Relaxed structures: P42/mnm TiO2(100) on Fm-3m CaO(100)

5 cells of TiO2(100) on 6 of CaO(100), with [012] along [01-3]; the film is strained by +2.5% and −0.9% in the plane and −0.7% along its normal. The learned potential PET-MAD placed the film on the substrate, for up to three pairs of terminations. DFT then relaxed up to 6 Å on each side of the interface, with the rest of the substrate held and the rest of the film rigid, and the same atoms of each slab alone.

The interface (48 Ca, 128 O and 40 Ti atoms), relaxed in r2SCAN+rVV10:
216
Lattice="3.3892 6.7783 0 -6.7783 6.7783 0 0 0 50.4" pbc="T T F"
Ca -1.694 5.081 6.649
Ca 1.696 5.081 6.649
Ca -5.083 8.47 6.649
Ca -1.694 8.47 6.649
Ca 1.696 8.47 6.649
Ca -1.694 11.859 6.649
O -0.001 3.386 6.68
O -3.39 6.775 6.68
O -0.001 6.775 6.68
O 3.389 6.775 6.68
O -3.39 10.165 6.68
O -0.001 10.165 6.68
Ca -3.388 3.388 9.015
Ca 0.001 3.388 9.015
O -1.695 5.084 9.024
O 1.694 5.084 9.024
Ca -6.778 6.777 9.015
Ca -3.389 6.777 9.015
Ca 0.001 6.777 9.015
O -5.085 8.473 9.024
O -1.695 8.473 9.024
O 1.694 8.473 9.024
Ca -3.389 10.166 9.015
O -1.695 11.862 9.024
O 0 0 11.406
Ca -1.695 1.695 11.406
O -3.389 3.389 11.406
O 0 3.389 11.406
Ca -5.084 5.084 11.406
Ca -1.695 5.084 11.406
Ca 1.695 5.084 11.406
O -3.389 6.778 11.406
O 0 6.778 11.406
Ca -5.084 8.473 11.406
Ca -1.695 8.473 11.406
O -3.389 10.168 11.406
Ca 0 0 13.803
O -1.695 1.695 13.803
Ca -3.389 3.389 13.803
Ca 0 3.389 13.803
O -5.084 5.084 13.803
O -1.695 5.084 13.803
O 1.695 5.084 13.803
Ca -3.389 6.778 13.803
Ca 0 6.778 13.803
O -5.084 8.473 13.803
O -1.695 8.473 13.803
Ca -3.389 10.168 13.803
O 0 0 16.199
Ca -1.695 1.695 16.199
O -3.389 3.389 16.199
O 0 3.389 16.199
Ca -5.084 5.084 16.199
Ca -1.695 5.084 16.199
Ca 1.695 5.084 16.199
O -3.389 6.778 16.199
O 0 6.778 16.199
Ca -5.084 8.473 16.199
Ca -1.695 8.473 16.199
O -3.389 10.168 16.199
Ca 0 0 18.596
O -1.695 1.695 18.596
Ca -3.389 3.389 18.596
Ca 0 3.389 18.596
O -5.084 5.084 18.596
O -1.695 5.084 18.596
O 1.695 5.084 18.596
Ca -3.389 6.778 18.596
Ca 0 6.778 18.596
O -5.084 8.473 18.596
O -1.695 8.473 18.596
Ca -3.389 10.168 18.596
Ca -1.688 1.695 20.998
O -3.377 3.388 21.007
O -0.011 3.392 21.009
Ca -5.066 5.087 20.999
Ca -1.705 5.088 21.004
Ca 1.695 5.086 20.965
O -6.766 6.779 20.987
O -3.404 6.781 21.002
O 0.001 6.775 20.984
Ca -5.095 8.47 21.001
Ca -1.694 8.465 20.973
O -3.386 10.166 20.982
O 1.727 5.075 23.236
O -1.715 8.453 23.244
O -5.05 5.054 23.343
O -1.688 5.128 23.345
Ca 0.001 6.769 23.34
O 1.688 8.442 23.334
Ca -3.377 10.178 23.302
Ca 0.001 3.419 23.409
Ca -3.401 6.799 23.44
O -5.126 8.511 23.357
Ca 0.014 10.136 23.416
Ca -3.395 13.535 23.391
O -2.037 3.649 25.94
O 0.635 5.109 25.884
O -3.375 13.233 25.873
O -3.908 7.613 25.971
O -1.297 9.132 25.954
Ti -5.555 7.519 26.842
Ti -0.918 4.822 26.859
Ti 1.826 6.191 26.863
Ti -2.869 8.852 26.914
Ti -0.206 10.252 26.948
O -4.777 9.24 27.599
O -0.723 1.097 27.685
O -2.749 5.208 27.676
O -0.032 6.554 27.689
O -2.082 10.607 27.696
O -0.333 3.742 28.212
O 2.372 5.095 28.197
O -5.09 6.457 28.234
O -2.351 7.817 28.288
O 0.346 9.168 28.287
Ti -1.216 2.147 29.111
Ti 1.471 3.513 29.098
Ti -2.6 11.649 29.129
Ti -3.266 6.221 29.153
Ti -0.53 7.561 29.151
O 0.511 2.102 29.977
O -4.261 4.811 29.995
O -1.549 6.159 30.009
O 1.181 7.523 30.013
O -3.596 10.227 29.978
O -1.878 3.459 30.514
O 0.831 4.811 30.488
O -3.92 7.519 30.511
O -1.208 8.879 30.522
O -3.243 12.947 30.506
Ti -0.906 4.886 31.409
Ti 1.805 6.242 31.409
Ti -5.651 7.597 31.409
Ti -2.939 8.953 31.409
Ti -0.228 10.309 31.409
O -0.624 0.936 32.301
O -2.657 5.003 32.301
O 0.054 6.358 32.301
O -4.691 9.07 32.301
O -1.979 10.425 32.301
O -0.285 3.649 32.797
O 2.426 5.005 32.797
O -5.03 6.361 32.797
O -2.319 7.716 32.797
O 0.392 9.072 32.797
Ti -1.245 2.175 33.688
Ti 1.467 3.531 33.688
Ti -3.278 6.242 33.688
Ti -0.567 7.598 33.688
Ti -2.6 11.665 33.688
O 0.508 2.057 34.578
O -4.237 4.768 34.578
O -1.526 6.124 34.578
O 1.185 7.479 34.578
O -3.559 10.191 34.578
O -1.865 3.413 35.075
O 0.846 4.769 35.075
O -3.899 7.48 35.075
O -1.188 8.836 35.075
O -3.221 12.903 35.075
Ti -0.906 4.886 35.965
Ti 1.805 6.242 35.965
Ti -5.651 7.597 35.965
Ti -2.939 8.953 35.965
Ti -0.228 10.309 35.965
O -0.624 0.936 36.857
O -2.657 5.003 36.857
O 0.054 6.358 36.857
O -4.691 9.07 36.857
O -1.979 10.425 36.857
O -0.285 3.649 37.353
O 2.426 5.005 37.353
O -5.03 6.361 37.353
O -2.319 7.716 37.353
O 0.392 9.072 37.353
Ti -1.245 2.175 38.244
Ti 1.467 3.531 38.244
Ti -3.278 6.242 38.244
Ti -0.567 7.598 38.244
Ti -2.6 11.665 38.244
O 0.484 2.112 39.138
O -4.261 4.824 39.138
O -1.55 6.18 39.138
O 1.162 7.535 39.138
O -3.583 10.247 39.138
O -1.887 3.461 39.65
O 0.824 4.817 39.65
O -3.921 7.528 39.65
O -1.209 8.884 39.65
O -3.243 12.951 39.65
Ti -0.897 4.845 40.53
Ti 1.815 6.2 40.53
Ti -5.642 7.556 40.53
Ti -2.93 8.912 40.53
Ti -0.219 10.267 40.53
O -0.669 1.031 41.408
O -2.702 5.098 41.408
O 0.009 6.454 41.408
O -4.736 9.165 41.408
O -2.025 10.521 41.408
O -0.376 3.846 41.984
O 2.335 5.202 41.984
O -5.121 6.558 41.984
O -2.41 7.913 41.984
O 0.301 9.269 41.984
Ti -1.207 2.086 42.777
Ti 1.505 3.442 42.777
Ti -3.24 6.153 42.777
Ti -0.529 7.509 42.777
Ti -2.562 11.575 42.777
O 0.373 2.323 43.719
O -4.372 5.035 43.719
O -1.661 6.39 43.719
O 1.051 7.746 43.719
O -3.694 10.457 43.719

The strained slab of P42/mnm TiO2(100) alone (80 O and 40 Ti atoms), relaxed in r2SCAN+rVV10:
120
Lattice="3.3892 6.7783 0 -6.7783 6.7783 0 0 0 32" pbc="T T F"
O -1.984 3.656 7.111
O 0.728 5.012 7.11
O -4.017 7.723 7.111
O -1.305 9.078 7.111
O -3.339 13.145 7.111
Ti -0.851 4.778 8.049
Ti 1.86 6.134 8.049
Ti -5.596 7.489 8.049
Ti -2.885 8.845 8.049
Ti -0.173 10.201 8.049
O -0.702 1.095 8.853
O -2.735 5.163 8.854
O -0.024 6.518 8.854
O -4.769 9.229 8.854
O -2.058 10.585 8.853
O -0.32 3.718 9.425
O 2.392 5.074 9.425
O -5.064 6.43 9.425
O -2.353 7.785 9.426
O 0.358 9.141 9.425
Ti -1.217 2.12 10.294
Ti 1.494 3.476 10.294
Ti -3.251 6.187 10.294
Ti -0.54 7.543 10.294
Ti -2.573 11.61 10.294
O 0.5 2.078 11.178
O -4.245 4.789 11.178
O -1.533 6.145 11.178
O 1.178 7.501 11.178
O -3.567 10.212 11.178
O -1.874 3.437 11.689
O 0.838 4.793 11.689
O -3.907 7.504 11.689
O -1.196 8.86 11.689
O -3.229 12.927 11.689
Ti -0.894 4.864 12.582
Ti 1.817 6.22 12.582
Ti -5.639 7.576 12.582
Ti -2.928 8.931 12.582
Ti -0.217 10.287 12.582
O -0.612 0.914 13.474
O -2.646 4.981 13.474
O 0.066 6.337 13.474
O -4.679 9.048 13.474
O -1.968 10.404 13.474
O -0.274 3.628 13.97
O 2.437 4.984 13.97
O -5.019 6.339 13.97
O -2.308 7.695 13.97
O 0.404 9.051 13.97
Ti -1.233 2.154 14.86
Ti 1.478 3.509 14.86
Ti -3.267 6.221 14.86
Ti -0.555 7.576 14.86
Ti -2.589 11.643 14.86
O 0.519 2.035 15.75
O -4.226 4.747 15.75
O -1.514 6.102 15.75
O 1.197 7.458 15.75
O -3.548 10.169 15.75
O -1.854 3.392 16.248
O 0.858 4.747 16.248
O -3.887 7.459 16.248
O -1.176 8.814 16.248
O -3.209 12.881 16.248
Ti -0.894 4.864 17.138
Ti 1.817 6.22 17.138
Ti -5.639 7.576 17.138
Ti -2.928 8.931 17.138
Ti -0.217 10.287 17.138
O -0.612 0.914 18.03
O -2.646 4.981 18.03
O 0.066 6.337 18.03
O -4.679 9.048 18.03
O -1.968 10.404 18.03
O -0.274 3.628 18.526
O 2.437 4.984 18.526
O -5.019 6.339 18.526
O -2.308 7.695 18.526
O 0.404 9.051 18.526
Ti -1.233 2.154 19.416
Ti 1.478 3.509 19.416
Ti -3.267 6.221 19.416
Ti -0.555 7.576 19.416
Ti -2.589 11.643 19.416
O 0.495 2.091 20.311
O -4.25 4.803 20.311
O -1.538 6.158 20.311
O 1.173 7.514 20.311
O -3.572 10.225 20.311
O -1.876 3.44 20.823
O 0.836 4.796 20.823
O -3.909 7.507 20.823
O -1.198 8.863 20.823
O -3.231 12.93 20.823
Ti -0.885 4.823 21.703
Ti 1.826 6.179 21.703
Ti -5.63 7.535 21.703
Ti -2.919 8.89 21.703
Ti -0.207 10.246 21.703
O -0.657 1.009 22.581
O -2.691 5.076 22.581
O 0.02 6.432 22.581
O -4.724 9.143 22.581
O -2.013 10.499 22.581
O -0.365 3.825 23.156
O 2.346 5.181 23.156
O -5.11 6.536 23.156
O -2.398 7.892 23.156
O 0.313 9.248 23.156
Ti -1.195 2.064 23.949
Ti 1.516 3.42 23.949
Ti -3.229 6.131 23.949
Ti -0.517 7.487 23.949
Ti -2.551 11.554 23.949
O 0.384 2.302 24.891
O -4.361 5.013 24.891
O -1.649 6.369 24.891
O 1.062 7.725 24.891
O -3.683 10.436 24.891
